Relaxed structures from a DFT study of interstitial Hf in HfO2 (P21/c)

They can include metastable forms, forms that only their symmetry keeps from distorting, and reference structures, such as a clean host or a free molecule. Many lattices were held, and may come from another functional. Learned potentials proposed many of the starting structures, and made any amorphous part.

A supercell with the defect (49 Hf and 96 O atoms, charge +2), relaxed in r2SCAN:
145
Lattice="-4.2489 10.3633 -5.2169 4.2489 10.3633 5.2169 11.0918 -5.1816 -5.2374" pbc="T T T"
Hf 7.719 5.232 -8.966
Hf 8.421 7.907 -8.131
O 6.321 6.617 -7.947
O 6.644 3.845 -7.727
O 6.705 9.121 -7.625
O 8.468 0.89 -7.078
O 3.395 6.076 -7.04
O 8.509 6.096 -7.041
O 8.497 11.259 -7.026
Hf 5.055 4.925 -6.738
Hf 5.073 10.15 -6.719
Hf 7.285 2.373 -6.309
Hf 2.188 7.555 -6.311
O 9.01 8.566 -6.177
O 9.11 -1.713 -6.022
O 3.903 3.455 -6.035
O 9 3.476 -6.017
Hf 7.077 7.536 -5.996
O 3.914 8.627 -5.995
O -1.205 8.661 -6.026
O 10.868 -3.981 -5.352
O 5.732 1.238 -5.353
O 0.68 11.617 -5.382
O 10.861 1.172 -5.346
O 0.62 6.426 -5.341
O 10.836 6.43 -5.349
O 5.731 11.61 -5.321
O 10.845 11.626 -5.346
O 5.596 6.333 -5.233
O 6.231 3.886 -5.113
O 1.109 9.111 -5.116
O 6.153 9.11 -5.019
O -2.041 11.858 -4.492
O 8.065 1.687 -4.444
O 2.878 6.917 -4.38
O 2.925 12.101 -4.411
O 8.025 12.093 -4.416
O 8.025 6.878 -4.316
Hf -0.276 13.159 -4.296
Hf 9.732 13.152 -4.154
Hf 9.714 -2.393 -4.141
Hf 4.646 2.786 -4.138
Hf 9.743 2.828 -4.137
Hf -0.444 7.973 -4.149
Hf 4.568 7.986 -4.051
Hf 9.782 7.963 -4.144
Hf 4.652 13.17 -4.127
Hf 6.875 0.201 -3.722
Hf 11.972 0.341 -3.694
Hf 1.748 5.375 -3.686
Hf 11.986 5.395 -3.72
Hf 1.751 10.581 -3.698
Hf 6.859 10.591 -3.67
Hf 11.963 10.592 -3.744
Hf 6.861 15.756 -3.703
Hf 6.83 5.334 -3.633
O 8.598 9.494 -3.482
O 8.606 -0.892 -3.397
O 3.478 4.314 -3.422
O 8.571 4.293 -3.402
O -1.658 9.403 -3.362
O 3.454 9.518 -3.401
O 3.498 14.693 -3.437
O 8.602 14.69 -3.426
O 5.329 1.323 -2.753
O 10.403 1.383 -2.718
O 0.183 6.522 -2.725
O 5.284 6.517 -2.675
O 10.41 6.529 -2.736
O 0.147 11.722 -2.743
O 5.289 11.705 -2.707
O 10.403 11.697 -2.745
O 5.313 16.878 -2.732
O 5.81 -1.343 -2.515
O 5.779 3.83 -2.515
O 10.907 3.877 -2.511
O 0.684 9.036 -2.501
O 5.765 9.035 -2.468
O 10.918 9.025 -2.535
O 0.71 14.221 -2.527
O 5.803 14.215 -2.492
O 0.651 3.853 -2.428
O 2.535 0.878 -1.845
O 7.632 0.856 -1.827
O 2.49 6.038 -1.786
O 7.585 6.004 -1.759
O 12.74 6.073 -1.841
O 2.471 11.231 -1.801
O 7.616 11.227 -1.807
O 2.513 16.415 -1.812
Hf 4.238 -0.227 -1.555
Hf -0.94 5.013 -1.588
Hf 9.34 10.141 -1.551
Hf 4.217 4.984 -1.527
Hf 9.34 4.974 -1.519
Hf -0.881 10.121 -1.514
Hf 4.21 10.162 -1.503
Hf 4.222 15.326 -1.525
Hf -0.844 15.391 -1.522
Hf 1.325 2.325 -1.109
Hf 6.497 2.37 -1.132
Hf 11.529 2.397 -1.089
Hf 1.334 7.563 -1.094
Hf 6.438 7.561 -1.076
Hf 11.563 7.559 -1.118
Hf 1.321 12.749 -1.103
Hf 6.42 12.732 -1.087
Hf 1.346 17.925 -1.099
O 3.062 3.436 -0.823
O 8.207 3.427 -0.829
O 13.248 3.472 -0.821
O 3.052 8.633 -0.823
O 8.18 8.627 -0.841
O 3.047 13.816 -0.819
O 4.858 6.447 -0.088
O 10.004 6.446 -0.133
O 4.856 11.622 -0.105
O 5.45 3.969 0.04
O 10.476 3.929 0.111
O 0.234 9.083 0.11
O 5.361 9.112 0.113
O 10.505 9.1 0.08
O 0.203 14.293 0.085
O 5.351 14.273 0.133
O 0.225 19.407 0.086
O 0.48 3.693 0.428
O 7.188 6.929 0.813
O 12.306 6.878 0.765
O 2.061 6.963 0.812
O 2.049 12.104 0.801
O 7.182 12.08 0.786
O 2.08 17.249 0.779
Hf 3.809 8.001 1.085
Hf 8.92 7.985 1.067
Hf 3.773 13.159 1.088
Hf 6.027 5.414 1.516
Hf 6.015 10.574 1.511
O 2.711 4.415 1.765
O 2.619 9.513 1.782
O 7.746 9.493 1.778
O 2.599 14.689 1.774
O 4.443 6.527 2.513
O 4.447 11.699 2.493
O 4.932 9.037 2.714
Hf 3.347 10.137 3.682
